Relaxed structures from a DFT study of Y on Hf's site in HfZrO4 (Pc)

They can include metastable forms and reference structures, such as a clean host or a free molecule. Learned potentials proposed many of the starting structures, and made any amorphous part.

A periodic cell (Hf23O96YZr24, net moment 1 μB), relaxed in HSE06:
144
Lattice="-5.2731 -10.1022 5.0861 -5.25 5.0511 -10.1482 5.2808 -5.0511 -10.1641" pbc="T T T"
Zr -0.131 -1.19 -17.759
O -1.376 -4.884 -16.5
O -1.389 0.189 -16.472
O -0.702 -2.196 -15.949
Hf -2.458 -6.111 -15.169
Hf 0.209 -3.865 -15.231
Hf -2.435 -1.171 -15.22
O -1.171 -4.856 -13.96
O -3.81 -0.169 -13.959
O -1.179 0.181 -13.953
O -3.826 -5.193 -13.931
O -1.902 -7.208 -13.401
O -4.547 -2.855 -13.408
O 0.719 -2.868 -13.431
O -1.915 -2.171 -13.41
O -4.482 -7.878 -13.289
Zr -2.77 -8.908 -12.66
Zr -5.415 -6.231 -12.658
Zr -0.141 -6.247 -12.674
Zr 2.491 -3.872 -12.69
Zr -2.774 -3.837 -12.651
Zr -0.132 -1.179 -12.689
Zr -2.769 1.187 -12.678
O 3.812 -4.934 -11.463
O -4.035 -10.291 -11.389
O -1.393 -9.928 -11.405
O -4.036 -5.23 -11.392
O 1.212 -5.227 -11.413
O -1.406 -4.868 -11.411
O -4.026 -0.183 -11.411
O -1.389 0.186 -11.413
O -5.973 -7.238 -10.852
O -0.704 -7.244 -10.866
O -3.343 -2.853 -10.862
O 1.937 -2.858 -10.881
O -5.969 -2.189 -10.878
O -0.71 -2.194 -10.883
O -3.323 2.174 -10.85
O -3.314 -7.933 -10.804
Hf 0.19 -3.87 -10.152
Hf -2.431 -1.169 -10.151
Hf -5.069 1.191 -10.152
Hf -2.45 -11.276 -10.143
Hf -5.075 -8.929 -10.14
Hf 0.189 -8.932 -10.15
Hf -2.444 -6.225 -10.138
Hf 2.812 -6.234 -10.149
Hf -5.082 -3.87 -10.14
O -3.826 -10.288 -8.872
O -1.2 -9.916 -8.89
O -3.825 -5.224 -8.872
O 1.42 -5.242 -8.889
O -6.452 -4.88 -8.877
O -1.196 -4.862 -8.885
O -3.826 -0.191 -8.883
O -6.45 0.179 -8.896
O -1.188 0.17 -8.887
O 4.011 -4.937 -8.841
O -1.916 -12.291 -8.359
O 3.348 -7.274 -8.357
O -7.145 -2.19 -8.372
O -4.562 -7.931 -8.324
O 0.706 -7.924 -8.343
O -7.189 -7.226 -8.329
O -1.923 -7.211 -8.319
O -4.551 -2.866 -8.342
O 0.719 -2.871 -8.35
O -1.922 -2.183 -8.348
O -4.559 2.16 -8.328
Zr -5.402 -1.152 -7.677
Zr -0.158 -11.277 -7.616
Zr -2.783 -8.91 -7.613
Zr 2.478 -8.917 -7.609
Zr -5.407 -6.248 -7.6
Zr -0.146 -6.225 -7.615
Zr -8.004 -3.898 -7.643
Zr -2.779 -3.865 -7.61
Zr 2.489 -3.883 -7.624
Zr -0.146 -1.189 -7.613
Zr -2.779 1.185 -7.607
O -9.202 -5.28 -6.377
O -4.032 -10.286 -6.332
O 1.227 -10.272 -6.322
O -1.406 -9.845 -6.342
O -4.002 -5.268 -6.33
O 1.232 -5.234 -6.34
O -6.611 -4.86 -6.328
O -1.402 -4.851 -6.336
O -4.068 -0.215 -6.327
O -1.418 0.177 -6.337
O -0.714 -12.172 -5.855
O -3.343 -7.914 -5.784
O 1.924 -7.912 -5.793
O -5.974 -7.242 -5.788
O -0.695 -7.214 -5.785
O 1.911 -2.854 -5.813
O -8.353 -2.793 -5.842
O -3.418 -2.844 -5.802
O -6.051 -2.252 -5.783
O -0.736 -2.205 -5.81
O -3.346 2.182 -5.8
Y 0.161 -13.969 -5.051
Hf -2.434 -11.26 -5.087
Hf -5.077 -8.926 -5.064
Hf 0.168 -8.908 -5.069
Hf -7.718 -6.218 -5.064
Hf -2.428 -6.24 -5.074
Hf 0.184 -3.873 -5.072
Hf -2.451 -1.181 -5.065
Hf -5.045 -3.982 -5.038
O -3.828 -10.283 -3.802
O -1.204 -9.917 -3.804
O -3.822 -5.241 -3.802
O -6.452 -4.894 -3.786
O -1.194 -4.873 -3.809
O -3.826 -0.182 -3.801
O -1.19 0.172 -3.815
O -9.056 -5.271 -3.741
O -1.898 -12.311 -3.298
O -4.559 -7.927 -3.257
O -7.183 -7.258 -3.251
O -1.927 -7.232 -3.262
O -4.561 -2.875 -3.276
O 0.709 -2.867 -3.266
O -1.921 -2.197 -3.284
Zr -2.793 -8.92 -2.53
Zr -5.427 -6.258 -2.502
Zr -0.155 -6.226 -2.533
Zr -2.782 -3.86 -2.525
Zr -0.143 -1.173 -2.523
O -4.06 -10.282 -1.263
O -1.428 -9.918 -1.25
O -4.047 -5.238 -1.255
O -1.413 -4.863 -1.263
O -3.359 -7.909 -0.716
O -5.99 -7.248 -0.704
O -3.36 -2.86 -0.731
O -0.71 -2.19 -0.719
Hf -2.465 -11.291 0.004
Hf -5.091 -8.93 0.019
Hf -2.459 -6.228 -0.003
O -3.838 -10.279 1.243
O -3.828 -5.227 1.275
O -4.545 -7.93 1.848

A periodic cell (Hf23O96YZr24, charge +1, net moment 2 μB), relaxed in HSE06:
144
Lattice="-5.2731 -10.1022 5.0861 -5.25 5.0511 -10.1482 5.2808 -5.0511 -10.1641" pbc="T T T"
Zr -0.138 -1.209 -17.758
O -1.385 -4.878 -16.508
O -1.383 0.185 -16.47
O -0.706 -2.206 -15.952
Hf -2.504 -6.096 -15.218
Hf 0.2 -3.877 -15.224
Hf -2.434 -1.17 -15.22
O -1.183 -4.914 -13.963
O -3.81 -0.172 -13.961
O -3.846 -5.17 -13.938
O -1.181 0.173 -13.95
O -2.091 -7.259 -13.428
O 0.715 -2.879 -13.427
O -4.553 -2.847 -13.405
O -1.908 -2.187 -13.421
O -4.318 -7.771 -13.345
Zr 2.494 -3.876 -12.691
Zr -0.13 -1.183 -12.689
Zr -2.768 1.181 -12.68
Zr -2.737 -9.037 -12.612
Zr -0.126 -6.21 -12.642
Zr -5.443 -6.127 -12.643
Zr -2.779 -3.828 -12.646
O 3.812 -4.935 -11.462
O -4.037 -10.299 -11.39
O -1.379 -9.964 -11.376
O -4.038 -5.22 -11.381
O 1.203 -5.225 -11.414
O -1.414 -4.877 -11.413
O -4.026 -0.183 -11.412
O -1.385 0.183 -11.415
O -0.725 -7.263 -10.898
O -5.962 -7.242 -10.888
O 1.947 -2.862 -10.88
O -3.34 -2.849 -10.859
O -5.968 -2.181 -10.875
O -0.708 -2.196 -10.885
O -3.321 2.17 -10.853
O -3.313 -7.957 -10.796
Hf -5.067 1.188 -10.154
Hf -2.45 -11.309 -10.115
Hf -5.077 -8.924 -10.127
Hf 0.192 -8.93 -10.141
Hf -2.452 -6.239 -10.134
Hf 2.822 -6.236 -10.145
Hf 0.193 -3.856 -10.139
Hf -5.076 -3.849 -10.119
Hf -2.428 -1.165 -10.148
O -3.827 -10.295 -8.869
O -1.196 -9.923 -8.881
O -3.818 -5.221 -8.865
O 1.437 -5.234 -8.892
O -6.446 -4.885 -8.877
O -1.185 -4.865 -8.888
O -3.826 -0.195 -8.879
O -6.451 0.183 -8.899
O -1.186 0.171 -8.887
O 4.039 -4.924 -8.837
O -1.914 -12.298 -8.35
O 0.711 -7.914 -8.353
O 3.351 -7.266 -8.363
O 0.753 -2.858 -8.353
O -7.139 -2.193 -8.378
O -1.91 -2.19 -8.351
O -4.56 -7.93 -8.322
O -7.18 -7.236 -8.341
O -1.915 -7.216 -8.326
O -4.548 -2.862 -8.329
O -4.556 2.156 -8.332
Zr -8.004 -3.901 -7.653
Zr -5.406 -1.146 -7.676
Zr -0.149 -11.281 -7.619
Zr -2.778 -8.912 -7.612
Zr 2.477 -8.908 -7.618
Zr -5.402 -6.248 -7.596
Zr -0.143 -6.217 -7.616
Zr -2.775 -3.864 -7.603
Zr 2.504 -3.885 -7.622
Zr -0.145 -1.185 -7.61
Zr -2.779 1.181 -7.603
O -9.202 -5.29 -6.381
O -4.025 -10.293 -6.334
O 1.221 -10.257 -6.331
O -1.404 -9.847 -6.336
O -4.004 -5.27 -6.325
O 1.239 -5.229 -6.346
O -6.614 -4.858 -6.32
O -1.4 -4.847 -6.339
O -4.076 -0.22 -6.321
O -1.42 0.17 -6.338
O -0.705 -12.173 -5.861
O -8.385 -2.779 -5.886
O -3.343 -7.914 -5.786
O 1.917 -7.905 -5.801
O -5.977 -7.244 -5.786
O -0.701 -7.201 -5.788
O 1.918 -2.852 -5.82
O -3.428 -2.849 -5.788
O -6.084 -2.247 -5.76
O -0.738 -2.207 -5.808
O -3.354 2.17 -5.791
Y 0.17 -13.979 -5.093
Hf -2.425 -11.262 -5.093
Hf -5.074 -8.935 -5.074
Hf 0.163 -8.884 -5.075
Hf -7.716 -6.232 -5.066
Hf -2.435 -6.232 -5.074
Hf 0.185 -3.875 -5.076
Hf -2.456 -1.185 -5.066
Hf -5.056 -3.982 -5.039
O -3.821 -10.293 -3.802
O -1.221 -9.886 -3.801
O -3.831 -5.228 -3.797
O -6.458 -4.904 -3.766
O -1.199 -4.865 -3.813
O -3.827 -0.185 -3.793
O -1.191 0.165 -3.814
O -9.069 -5.267 -3.738
O -1.797 -12.334 -3.313
O -4.563 -7.934 -3.267
O -1.937 -7.218 -3.26
O -4.645 -2.86 -3.27
O 0.708 -2.87 -3.269
O -1.944 -2.198 -3.277
O -7.189 -7.254 -3.241
Zr -2.807 -8.905 -2.535
Zr -5.415 -6.279 -2.491
Zr -0.16 -6.216 -2.535
Zr -2.794 -3.861 -2.521
Zr -0.146 -1.186 -2.528
O -4.054 -10.284 -1.264
O -1.423 -9.909 -1.252
O -4.051 -5.233 -1.251
O -1.423 -4.855 -1.269
O -3.366 -7.903 -0.726
O -5.993 -7.267 -0.701
O -3.371 -2.847 -0.736
O -0.709 -2.191 -0.718
Hf -2.461 -11.299 0.007
Hf -5.09 -8.944 0.019
Hf -2.458 -6.228 -0.004
O -3.835 -10.288 1.24
O -3.825 -5.224 1.275
O -4.545 -7.935 1.837

A periodic cell (Hf23O96YZr24, net moment 1 μB), relaxed in HSE06:
144
Lattice="-5.2731 -10.1022 5.0861 -5.25 5.0511 -10.1482 5.2808 -5.0511 -10.1641" pbc="T T T"
Zr -0.138 -1.206 -17.753
O -1.393 -4.859 -16.498
O -1.383 0.189 -16.462
O -0.705 -2.202 -15.945
Hf -2.467 -6.212 -15.269
Hf 0.192 -3.887 -15.225
Hf -2.432 -1.172 -15.216
O -3.843 -5.213 -13.964
O -1.193 -4.907 -13.956
O -3.81 -0.175 -13.957
O -1.179 0.174 -13.945
O -2.072 -7.277 -13.446
O -4.553 -2.867 -13.408
O 0.707 -2.882 -13.426
O -1.914 -2.189 -13.418
O -4.355 -7.79 -13.325
Zr -0.138 -6.212 -12.661
Zr -2.778 -3.861 -12.678
Zr 2.487 -3.876 -12.693
Zr -0.136 -1.188 -12.686
Zr -2.77 1.185 -12.672
Zr -2.728 -9.033 -12.62
Zr -5.45 -6.109 -12.65
O 3.797 -4.944 -11.462
O -4.038 -10.29 -11.389
O -1.376 -9.958 -11.384
O -4.036 -5.222 -11.391
O 1.193 -5.229 -11.417
O -1.418 -4.878 -11.411
O -4.032 -0.19 -11.409
O -1.391 0.178 -11.411
O -0.725 -7.264 -10.902
O -5.961 -7.235 -10.891
O -3.334 -2.856 -10.866
O 1.929 -2.861 -10.884
O -5.967 -2.191 -10.877
O -0.705 -2.194 -10.879
O -3.31 -7.954 -10.795
O -3.322 2.161 -10.846
Hf -2.448 -11.308 -10.122
Hf -5.078 -8.915 -10.125
Hf 0.195 -8.931 -10.145
Hf -2.449 -6.24 -10.133
Hf 2.818 -6.247 -10.14
Hf -5.068 -3.85 -10.116
Hf 0.189 -3.862 -10.141
Hf -2.438 -1.172 -10.144
Hf -5.071 1.17 -10.137
O -3.828 -10.29 -8.869
O -1.192 -9.925 -8.882
O -3.812 -5.225 -8.87
O 1.435 -5.234 -8.89
O -6.443 -4.883 -8.876
O -1.181 -4.87 -8.883
O -3.814 -0.191 -8.873
O -6.444 0.166 -8.877
O -1.182 0.177 -8.887
O 4.027 -4.929 -8.824
O -1.928 -12.298 -8.362
O 0.71 -7.913 -8.356
O 3.353 -7.271 -8.358
O 0.757 -2.857 -8.352
O -7.158 -2.196 -8.363
O -4.563 -7.918 -8.322
O -7.184 -7.236 -8.339
O -1.913 -7.218 -8.327
O -4.541 -2.867 -8.328
O -1.901 -2.19 -8.349
O -4.554 2.164 -8.33
Zr -0.151 -11.286 -7.615
Zr -2.783 -8.907 -7.614
Zr 2.483 -8.922 -7.617
Zr -5.409 -6.228 -7.588
Zr -0.14 -6.225 -7.607
Zr -8.045 -3.872 -7.606
Zr -2.769 -3.866 -7.599
Zr 2.504 -3.884 -7.618
Zr -5.41 -1.183 -7.595
Zr -0.139 -1.18 -7.613
Zr -2.777 1.183 -7.605
O -9.228 -5.32 -6.375
O -4.032 -10.285 -6.333
O 1.22 -10.254 -6.349
O -1.412 -9.839 -6.337
O -4.029 -5.232 -6.329
O 1.24 -5.223 -6.344
O -1.397 -4.853 -6.337
O -6.647 -4.848 -6.316
O -4.039 -0.185 -6.326
O -1.406 0.175 -6.343
O -0.765 -12.18 -5.884
O -8.575 -2.793 -5.9
O -3.353 -7.897 -5.794
O 1.911 -7.894 -5.806
O -5.987 -7.242 -5.792
O -0.705 -7.205 -5.783
O -3.349 -2.859 -5.79
O 1.929 -2.85 -5.811
O -5.971 -2.167 -5.764
O -0.708 -2.193 -5.803
O -3.36 2.185 -5.792
Y 0.146 -13.972 -5.106
Hf -2.441 -11.258 -5.099
Hf -5.083 -8.926 -5.076
Hf 0.175 -8.898 -5.087
Hf -7.724 -6.225 -5.066
Hf -2.451 -6.215 -5.071
Hf -5.089 -3.869 -5.068
Hf 0.189 -3.869 -5.073
Hf -2.447 -1.179 -5.07
O -3.828 -10.285 -3.8
O -1.23 -9.88 -3.808
O -3.83 -5.215 -3.802
O -6.455 -4.883 -3.781
O -1.193 -4.865 -3.81
O -3.831 -0.186 -3.797
O -1.194 0.17 -3.814
O -9.073 -5.259 -3.737
O -1.799 -12.331 -3.318
O -4.561 -7.923 -3.276
O -1.939 -7.211 -3.261
O 0.709 -2.873 -3.267
O -1.941 -2.198 -3.278
O -7.187 -7.24 -3.246
O -4.625 -2.863 -3.248
Zr -2.809 -8.896 -2.536
Zr -5.411 -6.255 -2.516
Zr -0.159 -6.226 -2.536
Zr -2.796 -3.868 -2.527
Zr -0.155 -1.192 -2.528
O -4.043 -10.282 -1.265
O -1.42 -9.903 -1.256
O -4.05 -5.234 -1.254
O -1.421 -4.865 -1.263
O -3.363 -7.899 -0.735
O -5.995 -7.263 -0.719
O -3.367 -2.855 -0.728
O -0.714 -2.204 -0.713
Hf -2.459 -11.284 0.019
Hf -5.091 -8.936 0.01
Hf -2.45 -6.231 0.007
O -3.839 -10.277 1.248
O -3.822 -5.22 1.266
O -4.57 -7.92 1.794

A periodic cell (Hf23O96YZr24, charge -1), relaxed in HSE06:
144
Lattice="-5.2731 -10.1022 5.0861 -5.25 5.0511 -10.1482 5.2808 -5.0511 -10.1641" pbc="T T T"
Zr -0.131 -1.191 -17.755
O -1.386 -4.867 -16.494
O -1.387 0.19 -16.464
O -0.7 -2.196 -15.943
Hf -2.426 -6.228 -15.229
Hf 0.203 -3.878 -15.231
Hf -2.432 -1.175 -15.216
O -3.812 -5.229 -13.963
O -1.173 -4.864 -13.956
O -3.807 -0.174 -13.954
O -1.177 0.179 -13.947
O -1.897 -7.238 -13.429
O -4.544 -2.872 -13.412
O 0.714 -2.872 -13.428
O -1.916 -2.178 -13.412
O -4.497 -7.896 -13.261
Zr -2.774 -8.92 -12.665
Zr -5.41 -6.23 -12.667
Zr -0.141 -6.239 -12.688
Zr -2.772 -3.871 -12.685
Zr 2.49 -3.87 -12.69
Zr -0.136 -1.185 -12.686
Zr -2.769 1.19 -12.669
O 3.801 -4.942 -11.461
O -4.035 -10.29 -11.385
O -1.39 -9.925 -11.412
O -4.028 -5.237 -11.404
O 1.207 -5.23 -11.415
O -1.407 -4.871 -11.413
O -4.031 -0.192 -11.408
O -1.395 0.179 -11.41
O -0.705 -7.246 -10.876
O -3.336 -2.862 -10.87
O 1.923 -2.857 -10.885
O -5.966 -2.2 -10.88
O -0.706 -2.194 -10.878
O -3.308 -7.937 -10.798
O -5.97 -7.232 -10.849
O -3.322 2.162 -10.842
Hf 0.192 -8.933 -10.156
Hf 0.189 -3.875 -10.152
Hf -2.447 -11.278 -10.149
Hf -5.076 -8.922 -10.137
Hf -2.439 -6.229 -10.138
Hf 2.813 -6.244 -10.144
Hf -5.073 -3.875 -10.14
Hf -2.439 -1.178 -10.147
Hf -5.071 1.173 -10.135
O -3.826 -10.286 -8.869
O -1.196 -9.918 -8.892
O -3.818 -5.23 -8.878
O 1.42 -5.243 -8.888
O -6.447 -4.879 -8.877
O -1.19 -4.868 -8.883
O -3.812 -0.189 -8.877
O -6.442 0.161 -8.878
O -1.181 0.173 -8.887
O 4.001 -4.945 -8.829
O -1.929 -12.291 -8.37
O 0.706 -7.922 -8.351
O 3.351 -7.281 -8.355
O -7.162 -2.193 -8.356
O -4.566 -7.921 -8.322
O -7.192 -7.227 -8.324
O -1.919 -7.213 -8.321
O -4.542 -2.873 -8.342
O 0.725 -2.871 -8.349
O -1.911 -2.184 -8.346
O -4.556 2.163 -8.325
Zr -0.16 -11.28 -7.614
Zr -2.788 -8.905 -7.614
Zr 2.483 -8.93 -7.611
Zr -5.412 -6.229 -7.594
Zr -0.141 -6.233 -7.606
Zr -8.046 -3.868 -7.593
Zr -2.772 -3.868 -7.605
Zr 2.493 -3.883 -7.622
Zr -5.403 -1.19 -7.6
Zr -0.138 -1.184 -7.614
Zr -2.776 1.186 -7.608
O -9.226 -5.312 -6.367
O -4.039 -10.279 -6.33
O 1.219 -10.263 -6.348
O -1.415 -9.838 -6.343
O -4.026 -5.232 -6.333
O 1.235 -5.229 -6.338
O -1.397 -4.858 -6.335
O -6.641 -4.848 -6.324
O -4.03 -0.184 -6.331
O -1.402 0.18 -6.341
O -0.768 -12.179 -5.878
O -8.549 -2.805 -5.858
O -3.351 -7.897 -5.792
O 1.919 -7.9 -5.801
O -5.982 -7.24 -5.794
O -0.698 -7.218 -5.781
O -3.334 -2.859 -5.8
O 1.925 -2.853 -5.805
O -5.94 -2.172 -5.78
O -0.703 -2.191 -5.804
O -3.349 2.193 -5.8
Y 0.146 -13.955 -5.054
Hf -2.445 -11.256 -5.091
Hf -5.084 -8.917 -5.064
Hf 0.179 -8.921 -5.079
Hf -7.723 -6.214 -5.065
Hf -2.442 -6.223 -5.071
Hf -5.077 -3.872 -5.065
Hf 0.192 -3.868 -5.07
Hf -2.44 -1.178 -5.069
O -3.83 -10.276 -3.799
O -1.203 -9.919 -3.81
O -3.819 -5.226 -3.806
O -6.451 -4.877 -3.801
O -1.186 -4.874 -3.807
O -3.822 -0.182 -3.802
O -1.189 0.176 -3.814
O -9.062 -5.275 -3.738
O -1.897 -12.313 -3.307
O -4.554 -7.918 -3.266
O -7.178 -7.248 -3.257
O -1.926 -7.229 -3.265
O -4.552 -2.871 -3.258
O 0.711 -2.87 -3.263
O -1.918 -2.198 -3.283
Zr -2.788 -8.916 -2.531
Zr -5.422 -6.237 -2.526
Zr -0.151 -6.237 -2.534
Zr -2.782 -3.868 -2.53
Zr -0.148 -1.178 -2.521
O -4.045 -10.282 -1.263
O -1.419 -9.916 -1.255
O -4.046 -5.239 -1.26
O -1.412 -4.874 -1.259
O -3.354 -7.907 -0.726
O -5.99 -7.245 -0.72
O -3.358 -2.866 -0.726
O -0.714 -2.205 -0.714
Hf -2.46 -11.277 0.016
Hf -5.089 -8.924 0.01
Hf -2.45 -6.233 0.009
O -3.84 -10.269 1.253
O -3.825 -5.223 1.263
O -4.568 -7.914 1.805
